Relaxed structures from a DFT study of Sn on Ge's site next to interstitial H in Ge (Fd-3m)

They can include metastable forms and reference structures, such as a clean host or a free molecule. Learned potentials proposed many of the starting structures, and made any amorphous part.

A periodic cell (Ge215HSn, charge +1), relaxed in HSE06:
217
Lattice="-16.9712 0.0001 0 -0.0001 16.9732 0 0 0 -16.9735" pbc="T T T"
Ge -16.247 0.674 -16.309
Ge -10.569 0.675 -16.281
Ge -4.96 0.697 -16.27
Ge -13.388 3.398 -16.314
Ge -7.774 3.533 -16.269
Ge -2.154 3.554 -16.309
Ge -10.612 6.35 -16.251
Ge -16.402 6.413 -16.314
Ge -4.953 6.369 -16.271
Ge -13.451 9.189 -16.251
Ge -7.786 9.189 -16.263
Ge -2.154 9.232 -16.281
Ge -16.267 12.027 -16.269
Ge -10.612 12.016 -16.262
Ge -4.963 12.025 -16.268
Ge -13.431 14.848 -16.271
Ge -7.776 14.839 -16.268
Ge -2.132 14.842 -16.27
Ge -0.755 2.074 -14.975
Ge -11.962 2.073 -14.854
Ge -6.363 2.119 -14.854
Ge -3.545 4.953 -14.855
Ge -12.025 7.776 -14.85
Ge -6.365 7.781 -14.852
Ge -0.755 7.84 -14.854
Ge -9.201 10.6 -14.85
Ge -12.02 13.436 -14.852
Ge -6.379 13.422 -14.853
Ge -0.71 13.439 -14.854
Ge -3.567 16.235 -14.86
Ge -14.847 16.256 -14.855
Sn -14.864 4.937 -14.839
Ge -9.182 4.945 -14.847
Ge -14.855 10.619 -14.847
Ge -3.555 10.625 -14.847
Ge -9.176 16.247 -14.847
Ge -13.393 0.674 -13.455
Ge -2.141 0.687 -13.489
Ge -2.154 6.408 -13.455
Ge -7.774 0.705 -13.438
Ge -10.596 3.533 -13.435
Ge -4.954 3.536 -13.438
Ge -7.775 6.367 -13.435
Ge -16.267 9.205 -13.435
Ge -10.611 9.19 -13.422
Ge -4.962 9.203 -13.435
Ge -13.433 12.027 -13.434
Ge -7.788 12.013 -13.433
Ge -2.124 12.027 -13.438
Ge -16.264 14.848 -13.438
Ge -10.598 14.84 -13.435
Ge -4.97 14.832 -13.436
Ge -13.389 6.412 -13.3
Ge -16.597 3.203 -13.104
H -0.544 2.285 -12.187
Ge -14.727 2.074 -11.975
Ge -9.185 2.117 -12.019
Ge -3.503 2.143 -12.045
Ge -11.962 4.953 -11.975
Ge -6.363 4.953 -12.02
Ge -0.755 5.074 -11.975
Ge -14.848 7.84 -11.975
Ge -9.18 7.785 -12.017
Ge -3.556 7.797 -12.01
Ge -12.015 10.622 -12.016
Ge -6.364 10.618 -12.017
Ge -0.712 10.616 -12.019
Ge -14.847 13.439 -12.02
Ge -9.183 13.438 -12.017
Ge -3.528 13.448 -12.024
Ge -12.004 16.246 -12.01
Ge -6.354 16.273 -12.024
Ge -0.686 16.299 -12.045
Ge -16.213 0.687 -10.588
Ge -10.599 0.703 -10.605
Ge -4.927 0.72 -10.621
Ge -7.774 3.537 -10.606
Ge -13.393 3.553 -10.575
Ge -2.141 3.588 -10.589
Ge -16.247 6.408 -10.575
Ge -10.569 6.379 -10.576
Ge -4.96 6.369 -10.598
Ge -13.421 9.232 -10.576
Ge -7.774 9.204 -10.601
Ge -2.125 9.202 -10.605
Ge -16.263 12.027 -10.606
Ge -10.597 12.027 -10.601
Ge -4.944 12.032 -10.607
Ge -13.432 14.842 -10.598
Ge -7.769 14.858 -10.607
Ge -2.109 14.875 -10.621
Ge -12.004 2.109 -9.174
Ge -6.354 2.122 -9.201
Ge -0.686 2.143 -9.227
Ge -9.176 4.946 -9.175
Ge -14.847 4.954 -9.184
Ge -3.567 4.959 -9.163
Ge -12.015 7.786 -9.186
Ge -6.371 7.784 -9.187
Ge -0.72 7.797 -9.174
Ge -14.854 10.625 -9.175
Ge -9.191 10.61 -9.187
Ge -3.54 10.613 -9.19
Ge -12.016 13.431 -9.187
Ge -6.36 13.441 -9.194
Ge -0.707 13.447 -9.201
Ge -14.841 16.234 -9.163
Ge -9.188 16.262 -9.19
Ge -3.527 16.275 -9.203
Ge -13.432 0.697 -7.77
Ge -7.769 0.705 -7.786
Ge -2.109 0.72 -7.803
Ge -16.264 3.536 -7.776
Ge -10.598 3.533 -7.768
Ge -4.97 3.535 -7.76
Ge -13.431 6.369 -7.776
Ge -7.776 6.367 -7.767
Ge -2.132 6.369 -7.77
Ge -16.267 9.203 -7.768
Ge -10.605 9.196 -7.769
Ge -4.953 9.196 -7.777
Ge -13.433 12.025 -7.767
Ge -7.776 12.025 -7.778
Ge -2.123 12.032 -7.786
Ge -16.265 14.832 -7.76
Ge -10.605 14.849 -7.777
Ge -4.945 14.857 -7.785
Ge -14.847 2.119 -6.367
Ge -9.183 2.116 -6.366
Ge -3.528 2.122 -6.376
Ge -12.02 4.95 -6.364
Ge -6.379 4.951 -6.351
Ge -0.71 4.953 -6.367
Ge -14.85 7.781 -6.364
Ge -9.195 7.779 -6.357
Ge -3.543 7.784 -6.359
Ge -12.021 10.606 -6.357
Ge -6.366 10.61 -6.363
Ge -0.713 10.618 -6.366
Ge -14.849 13.422 -6.35
Ge -9.191 13.435 -6.363
Ge -3.536 13.441 -6.369
Ge -12.016 16.259 -6.359
Ge -6.36 16.266 -6.369
Ge -0.707 16.273 -6.376
Ge -16.263 0.705 -4.955
Ge -10.597 0.7 -4.955
Ge -4.944 0.705 -4.96
Ge -13.433 3.533 -4.955
Ge -2.124 3.537 -4.955
Ge -16.267 6.367 -4.955
Ge -4.963 6.367 -4.953
Ge -2.129 9.204 -4.955
Ge -4.952 12.025 -4.953
Ge -13.433 14.839 -4.953
Ge -7.776 14.85 -4.953
Ge -2.123 14.858 -4.96
Ge -7.788 3.531 -4.942
Ge -10.612 6.361 -4.944
Ge -13.439 9.189 -4.944
Ge -7.782 9.194 -4.947
Ge -16.269 12.014 -4.942
Ge -10.607 12.019 -4.947
Ge -3.555 4.946 -3.553
Ge -14.854 16.247 -3.553
Ge -12.015 2.115 -3.55
Ge -6.364 2.116 -3.546
Ge -0.711 2.117 -3.544
Ge -14.855 4.945 -3.547
Ge -9.201 4.949 -3.528
Ge -12.026 7.774 -3.528
Ge -6.373 7.779 -3.534
Ge -0.714 7.786 -3.549
Ge -14.852 10.6 -3.528
Ge -9.196 10.605 -3.533
Ge -3.543 10.61 -3.538
Ge -12.021 13.429 -3.534
Ge -6.366 13.435 -3.538
Ge -0.713 13.438 -3.546
Ge -9.191 16.259 -3.538
Ge -3.54 16.262 -3.541
Ge -13.421 0.675 -2.16
Ge -2.154 6.38 -2.16
Ge -7.774 0.7 -2.132
Ge -2.125 0.703 -2.129
Ge -16.267 3.533 -2.133
Ge -10.611 3.52 -2.118
Ge -4.961 3.533 -2.131
Ge -13.451 6.35 -2.117
Ge -7.786 6.361 -2.117
Ge -16.28 9.19 -2.118
Ge -10.613 9.187 -2.116
Ge -4.961 9.196 -2.124
Ge -13.439 12.016 -2.117
Ge -7.782 12.019 -2.122
Ge -2.129 12.027 -2.132
Ge -16.267 14.84 -2.131
Ge -10.605 14.841 -2.124
Ge -4.953 14.849 -2.124
Ge -14.847 2.073 -0.767
Ge -0.755 4.953 -0.767
Ge -9.18 2.115 -0.714
Ge -3.555 2.109 -0.724
Ge -12.025 4.949 -0.704
Ge -6.365 4.95 -0.709
Ge -14.851 7.776 -0.704
Ge -9.201 7.774 -0.703
Ge -3.544 7.786 -0.714
Ge -12.026 10.6 -0.703
Ge -6.373 10.606 -0.707
Ge -0.714 10.622 -0.714
Ge -14.85 13.436 -0.709
Ge -9.195 13.429 -0.707
Ge -3.543 13.431 -0.712
Ge -0.72 16.246 -0.725
Ge -12.015 16.258 -0.714
Ge -6.371 16.259 -0.712

A periodic cell (Ge215HSn, net moment 1 μB), relaxed in HSE06:
217
Lattice="-16.9712 0.0001 0 -0.0001 16.9732 0 0 0 -16.9735" pbc="T T T"
Ge -16.263 0.706 -16.265
Ge -10.604 0.703 -16.272
Ge -4.934 0.701 -16.282
Ge -13.439 3.539 -16.269
Ge -7.776 3.536 -16.268
Ge -2.123 3.537 -16.267
Ge -16.267 6.369 -16.263
Ge -10.607 6.366 -16.266
Ge -4.949 6.365 -16.269
Ge -13.438 9.196 -16.264
Ge -7.775 9.19 -16.27
Ge -2.121 9.194 -16.267
Ge -16.263 12.022 -16.267
Ge -10.602 12.008 -16.281
Ge -4.947 12.02 -16.269
Ge -13.436 14.849 -16.268
Ge -7.772 14.845 -16.275
Ge -2.117 14.849 -16.268
Ge -12.021 2.12 -14.864
Ge -6.335 2.122 -14.881
Ge -0.714 2.12 -14.859
Ge -14.852 4.952 -14.853
Ge -9.191 4.952 -14.852
Ge -3.529 4.955 -14.859
Ge -12.023 7.78 -14.853
Ge -6.361 7.779 -14.856
Ge -14.852 10.609 -14.851
Ge -9.189 10.608 -14.862
Ge -3.534 10.608 -14.853
Ge -12.024 13.406 -14.883
Ge -6.361 13.434 -14.855
Ge -0.704 13.436 -14.853
Ge -14.849 16.264 -14.85
Ge -9.186 16.259 -14.864
Ge -3.531 16.263 -14.856
Ge -0.708 7.782 -14.85
Ge -7.735 0.696 -13.481
Ge -16.279 3.539 -13.452
Ge -4.934 3.535 -13.454
Ge -10.608 9.206 -13.452
Ge -10.594 14.8 -13.489
Ge -13.431 0.714 -13.443
Ge -2.122 0.705 -13.441
Ge -10.615 3.534 -13.446
Ge -13.438 6.365 -13.437
Ge -7.776 6.367 -13.441
Ge -2.122 6.367 -13.44
Ge -16.264 9.195 -13.438
Ge -4.947 9.191 -13.441
Ge -13.436 12.021 -13.44
Ge -7.772 12.014 -13.444
Ge -2.117 12.021 -13.44
Ge -4.942 14.846 -13.443
Ge -16.263 14.852 -13.437
Ge -9.12 2.142 -12.094
Ge -12.029 16.187 -12.102
Ge -14.881 2.115 -12.042
Ge -3.532 2.122 -12.027
Ge -12.017 4.956 -12.02
Ge -6.339 4.954 -12.046
Ge -0.711 4.954 -12.024
Ge -14.853 7.782 -12.022
Ge -9.19 7.801 -12.045
Ge -3.532 7.782 -12.025
Ge -12.023 10.608 -12.026
Ge -6.358 10.604 -12.027
Ge -0.705 10.609 -12.024
Ge -14.849 13.439 -12.025
Ge -9.186 13.425 -12.03
Ge -3.531 13.432 -12.026
Ge -6.354 16.261 -12.028
Ge -0.712 16.262 -12.027
Ge -10.335 0.437 -10.879
Ge -13.549 3.614 -10.653
Ge -16.28 0.707 -10.608
Ge -4.942 0.703 -10.613
Ge -7.736 3.537 -10.631
Ge -2.124 3.539 -10.611
Ge -16.298 6.397 -10.609
Ge -10.607 6.401 -10.634
Ge -4.945 6.369 -10.611
Ge -13.438 9.196 -10.609
Ge -7.775 9.196 -10.611
Ge -2.126 9.202 -10.612
Ge -16.263 12.024 -10.61
Ge -10.604 12.017 -10.613
Ge -4.934 12.007 -10.615
Ge -13.431 14.846 -10.602
Ge -7.735 14.808 -10.62
Ge -2.122 14.848 -10.61
H -11.402 1.348 -9.968
Ge -9.116 5.03 -9.284
Ge -6.348 2.122 -9.194
Ge -0.716 2.125 -9.191
Ge -14.903 4.999 -9.179
Ge -3.534 4.955 -9.195
Ge -12.024 7.787 -9.189
Ge -6.346 7.798 -9.195
Ge -0.728 7.8 -9.189
Ge -14.853 10.61 -9.194
Ge -9.19 10.608 -9.194
Ge -3.528 10.609 -9.194
Ge -12.021 13.425 -9.196
Ge -6.335 13.408 -9.194
Ge -0.714 13.43 -9.196
Ge -14.881 16.247 -9.201
Ge -9.12 16.195 -9.174
Ge -3.533 16.262 -9.194
Ge -12.37 2.297 -9.019
Ge -7.736 0.684 -7.778
Ge -2.124 0.705 -7.777
Ge -16.283 3.543 -7.772
Ge -4.942 3.539 -7.777
Ge -13.467 6.402 -7.771
Ge -7.753 6.389 -7.783
Ge -2.128 6.372 -7.777
Ge -16.28 9.211 -7.778
Ge -10.606 9.199 -7.777
Ge -4.941 9.207 -7.779
Ge -13.439 12.02 -7.777
Ge -7.776 12.021 -7.78
Ge -2.123 12.022 -7.779
Ge -16.279 14.837 -7.777
Ge -10.615 14.843 -7.782
Ge -4.934 14.835 -7.781
Ge -13.549 0.663 -7.702
Sn -10.581 3.596 -7.719
Ge -3.534 2.121 -6.361
Ge -6.364 4.949 -6.367
Ge -0.72 4.959 -6.357
Ge -14.874 7.807 -6.358
Ge -9.196 7.78 -6.366
Ge -3.541 7.784 -6.361
Ge -12.023 10.61 -6.361
Ge -6.365 10.609 -6.363
Ge -0.715 10.617 -6.36
Ge -14.852 13.436 -6.364
Ge -9.191 13.437 -6.364
Ge -3.529 13.43 -6.361
Ge -6.339 16.243 -6.361
Ge -12.017 16.269 -6.36
Ge -0.711 16.265 -6.361
Ge -9.116 2.032 -6.286
Ge -14.903 2.137 -6.316
Ge -12.108 5.06 -6.256
Ge -7.779 9.193 -4.952
Ge -4.949 12.02 -4.951
Ge -13.438 14.852 -4.95
Ge -16.298 0.707 -4.918
Ge -10.607 0.682 -4.914
Ge -4.945 0.704 -4.947
Ge -13.467 3.544 -4.914
Ge -7.753 3.532 -4.926
Ge -2.128 3.539 -4.943
Ge -16.27 6.37 -4.946
Ge -10.612 6.413 -4.902
Ge -4.955 6.367 -4.949
Ge -13.44 9.202 -4.944
Ge -2.124 9.196 -4.948
Ge -16.267 12.026 -4.946
Ge -10.607 12.023 -4.95
Ge -7.776 14.848 -4.949
Ge -2.122 14.849 -4.948
Ge -12.023 2.127 -3.529
Ge -6.346 2.12 -3.518
Ge -0.728 2.127 -3.515
Ge -9.196 4.95 -3.535
Ge -14.874 4.958 -3.509
Ge -3.541 4.954 -3.532
Ge -12.027 7.812 -3.503
Ge -6.368 7.78 -3.535
Ge -0.711 7.783 -3.532
Ge -14.854 10.614 -3.532
Ge -9.193 10.608 -3.537
Ge -3.537 10.608 -3.535
Ge -12.023 13.436 -3.535
Ge -6.361 13.433 -3.537
Ge -0.708 13.439 -3.533
Ge -9.19 16.244 -3.514
Ge -14.853 16.267 -3.534
Ge -3.532 16.264 -3.534
Ge -13.438 0.707 -2.12
Ge -7.775 0.705 -2.119
Ge -2.126 0.704 -2.113
Ge -16.28 3.538 -2.104
Ge -10.606 3.538 -2.117
Ge -4.941 3.537 -2.109
Ge -13.44 6.372 -2.113
Ge -7.779 6.364 -2.123
Ge -2.124 6.367 -2.12
Ge -16.266 9.196 -2.12
Ge -10.605 9.209 -2.107
Ge -4.95 9.193 -2.123
Ge -13.438 12.025 -2.119
Ge -7.775 12.019 -2.125
Ge -2.121 12.022 -2.122
Ge -10.608 14.837 -2.11
Ge -4.947 14.848 -2.125
Ge -16.264 14.851 -2.121
Ge -14.853 2.122 -0.706
Ge -9.19 2.121 -0.708
Ge -3.528 2.121 -0.706
Ge -12.022 4.954 -0.706
Ge -6.365 4.953 -0.707
Ge -0.715 4.956 -0.698
Ge -14.854 7.784 -0.702
Ge -9.193 7.779 -0.708
Ge -3.537 7.781 -0.707
Ge -12.025 10.609 -0.706
Ge -6.363 10.607 -0.709
Ge -0.708 10.61 -0.706
Ge -14.852 13.438 -0.707
Ge -9.189 13.427 -0.707
Ge -3.534 13.436 -0.708
Ge -12.023 16.263 -0.708
Ge -6.358 16.262 -0.711
Ge -0.705 16.265 -0.706

A periodic cell (Ge215HSn, charge -1), relaxed in HSE06:
217
Lattice="-16.9712 0.0001 0 -0.0001 16.9732 0 0 0 -16.9735" pbc="T T T"
Ge -16.248 0.706 -16.295
Ge -10.587 0.696 -16.271
Ge -4.949 0.702 -16.268
Ge -13.409 3.522 -16.293
Ge -7.777 3.537 -16.268
Ge -2.122 3.552 -16.295
Ge -16.278 6.392 -16.293
Ge -10.611 6.365 -16.266
Ge -4.944 6.364 -16.266
Ge -13.436 9.19 -16.266
Ge -7.778 9.195 -16.268
Ge -2.133 9.213 -16.271
Ge -16.263 12.024 -16.268
Ge -10.606 12.023 -16.268
Ge -4.954 12.027 -16.269
Ge -7.774 14.848 -16.269
Ge -13.436 14.858 -16.266
Ge -2.126 14.853 -16.268
Ge -12 2.117 -14.881
Ge -6.362 2.122 -14.856
Ge -0.768 2.061 -14.921
Ge -9.192 4.952 -14.853
Ge -6.362 7.78 -14.854
Ge -0.712 7.801 -14.881
Ge -14.849 10.609 -14.853
Ge -9.187 10.614 -14.852
Ge -3.544 10.618 -14.853
Ge -12.021 13.439 -14.854
Ge -6.373 13.429 -14.854
Ge -0.707 13.439 -14.856
Ge -9.183 16.258 -14.853
Ge -3.53 4.948 -14.85
Ge -12.01 7.79 -14.844
Ge -3.561 16.241 -14.848
Ge -14.852 16.271 -14.85
Sn -15.026 4.774 -14.676
Ge -13.407 0.706 -13.454
Ge -2.122 6.394 -13.454
Ge -7.776 0.708 -13.438
Ge -2.149 0.679 -13.449
Ge -10.611 3.539 -13.44
Ge -4.95 3.533 -13.435
Ge -13.409 6.392 -13.424
Ge -7.777 6.367 -13.438
Ge -16.261 9.189 -13.44
Ge -10.597 9.204 -13.442
Ge -4.955 9.2 -13.437
Ge -13.434 12.024 -13.438
Ge -7.779 12.022 -13.438
Ge -2.121 12.025 -13.438
Ge -10.601 14.847 -13.437
Ge -4.967 14.834 -13.44
Ge -16.267 14.851 -13.435
Ge -16.655 3.146 -13.047
H -0.648 2.181 -12.083
Ge -14.781 2.061 -11.962
Ge -9.193 2.126 -12.027
Ge -3.533 2.122 -12.023
Ge -12 4.979 -12.018
Ge -6.362 4.954 -12.023
Ge -0.768 5.019 -11.962
Ge -14.821 7.801 -12.018
Ge -9.188 7.786 -12.024
Ge -3.541 7.786 -12.026
Ge -12.015 10.613 -12.024
Ge -6.366 10.613 -12.022
Ge -0.703 10.608 -12.027
Ge -14.846 13.439 -12.023
Ge -9.188 13.436 -12.022
Ge -3.538 13.438 -12.023
Ge -12.015 16.261 -12.026
Ge -6.364 16.264 -12.023
Ge -0.707 16.269 -12.023
Ge -16.253 0.68 -10.581
Ge -10.605 0.71 -10.611
Ge -4.951 0.711 -10.613
Ge -7.776 3.537 -10.609
Ge -2.149 3.547 -10.581
Ge -13.407 3.552 -10.608
Ge -16.248 6.394 -10.607
Ge -10.587 6.369 -10.598
Ge -4.949 6.366 -10.604
Ge -13.431 9.214 -10.598
Ge -7.777 9.198 -10.608
Ge -2.119 9.196 -10.611
Ge -16.263 12.025 -10.609
Ge -10.603 12.025 -10.608
Ge -4.949 12.023 -10.609
Ge -13.434 14.853 -10.604
Ge -7.778 14.853 -10.609
Ge -2.118 14.85 -10.613
Ge -12.015 2.125 -9.189
Ge -6.364 2.121 -9.192
Ge -0.707 2.122 -9.197
Ge -14.852 4.948 -9.199
Ge -3.56 4.946 -9.169
Ge -9.183 4.951 -9.186
Ge -12.018 7.782 -9.196
Ge -6.365 7.783 -9.196
Ge -0.704 7.786 -9.189
Ge -14.849 10.618 -9.186
Ge -9.192 10.609 -9.194
Ge -3.535 10.608 -9.195
Ge -12.018 13.437 -9.196
Ge -6.362 13.439 -9.195
Ge -0.708 13.438 -9.192
Ge -14.854 16.241 -9.169
Ge -9.193 16.267 -9.195
Ge -3.531 16.271 -9.199
Ge -13.434 0.703 -7.781
Ge -7.778 0.707 -7.781
Ge -2.117 0.711 -7.778
Ge -16.267 3.534 -7.779
Ge -10.601 3.536 -7.775
Ge -4.967 3.539 -7.762
Ge -13.436 6.364 -7.786
Ge -7.774 6.367 -7.776
Ge -2.126 6.366 -7.781
Ge -16.265 9.2 -7.775
Ge -10.606 9.195 -7.779
Ge -4.949 9.194 -7.781
Ge -13.433 12.027 -7.776
Ge -7.777 12.024 -7.781
Ge -2.121 12.023 -7.781
Ge -16.262 14.834 -7.762
Ge -10.607 14.853 -7.781
Ge -4.946 14.856 -7.784
Ge -14.846 2.122 -6.367
Ge -9.188 2.121 -6.364
Ge -3.537 2.121 -6.366
Ge -12.021 4.953 -6.367
Ge -6.373 4.953 -6.357
Ge -0.707 4.954 -6.367
Ge -14.848 7.78 -6.367
Ge -9.192 7.781 -6.366
Ge -3.534 7.783 -6.365
Ge -12.02 10.609 -6.366
Ge -6.363 10.609 -6.366
Ge -0.708 10.613 -6.364
Ge -14.848 13.429 -6.357
Ge -9.192 13.438 -6.366
Ge -3.535 13.439 -6.367
Ge -12.018 16.268 -6.365
Ge -6.362 16.266 -6.367
Ge -0.708 16.264 -6.366
Ge -16.263 0.708 -4.953
Ge -10.603 0.707 -4.953
Ge -4.949 0.707 -4.951
Ge -13.433 3.537 -4.952
Ge -2.121 3.537 -4.953
Ge -16.263 6.367 -4.952
Ge -10.606 6.366 -4.951
Ge -4.954 6.367 -4.955
Ge -13.434 9.195 -4.951
Ge -7.778 9.195 -4.951
Ge -2.122 9.198 -4.953
Ge -10.606 12.023 -4.951
Ge -4.949 12.024 -4.952
Ge -13.433 14.848 -4.955
Ge -7.777 14.852 -4.952
Ge -2.121 14.853 -4.951
Ge -7.779 3.537 -4.95
Ge -16.263 12.022 -4.95
Ge -12.015 2.122 -3.541
Ge -6.366 2.121 -3.541
Ge -0.703 2.126 -3.536
Ge -14.849 4.952 -3.537
Ge -9.187 4.951 -3.542
Ge -3.544 4.951 -3.546
Ge -12.023 7.778 -3.535
Ge -6.364 7.781 -3.537
Ge -0.707 7.786 -3.541
Ge -14.85 10.614 -3.542
Ge -9.193 10.608 -3.536
Ge -3.536 10.609 -3.537
Ge -12.02 13.438 -3.537
Ge -6.363 13.438 -3.537
Ge -0.708 13.436 -3.541
Ge -14.849 16.258 -3.546
Ge -9.192 16.266 -3.537
Ge -3.535 16.267 -3.536
Ge -13.431 0.696 -2.141
Ge -7.777 0.707 -2.126
Ge -2.119 0.709 -2.124
Ge -16.261 3.539 -2.117
Ge -10.597 3.54 -2.132
Ge -4.955 3.536 -2.128
Ge -13.436 6.365 -2.118
Ge -7.778 6.366 -2.122
Ge -2.133 6.369 -2.141
Ge -16.26 9.204 -2.132
Ge -10.608 9.193 -2.121
Ge -4.951 9.195 -2.123
Ge -13.434 12.023 -2.123
Ge -7.778 12.023 -2.123
Ge -2.122 12.024 -2.126
Ge -16.265 14.847 -2.128
Ge -10.606 14.851 -2.123
Ge -4.949 14.852 -2.122
Ge -14.821 2.117 -0.729
Ge -9.188 2.122 -0.714
Ge -3.541 2.124 -0.714
Ge -12.01 4.943 -0.718
Ge -6.362 4.953 -0.708
Ge -0.712 4.979 -0.729
Ge -14.858 7.79 -0.718
Ge -9.194 7.778 -0.706
Ge -3.534 7.782 -0.71
Ge -12.023 10.607 -0.706
Ge -6.364 10.609 -0.709
Ge -0.707 10.613 -0.714
Ge -14.848 13.439 -0.708
Ge -9.192 13.437 -0.709
Ge -3.534 13.437 -0.711
Ge -12.018 16.268 -0.71
Ge -6.365 16.268 -0.711
Ge -0.705 16.261 -0.714
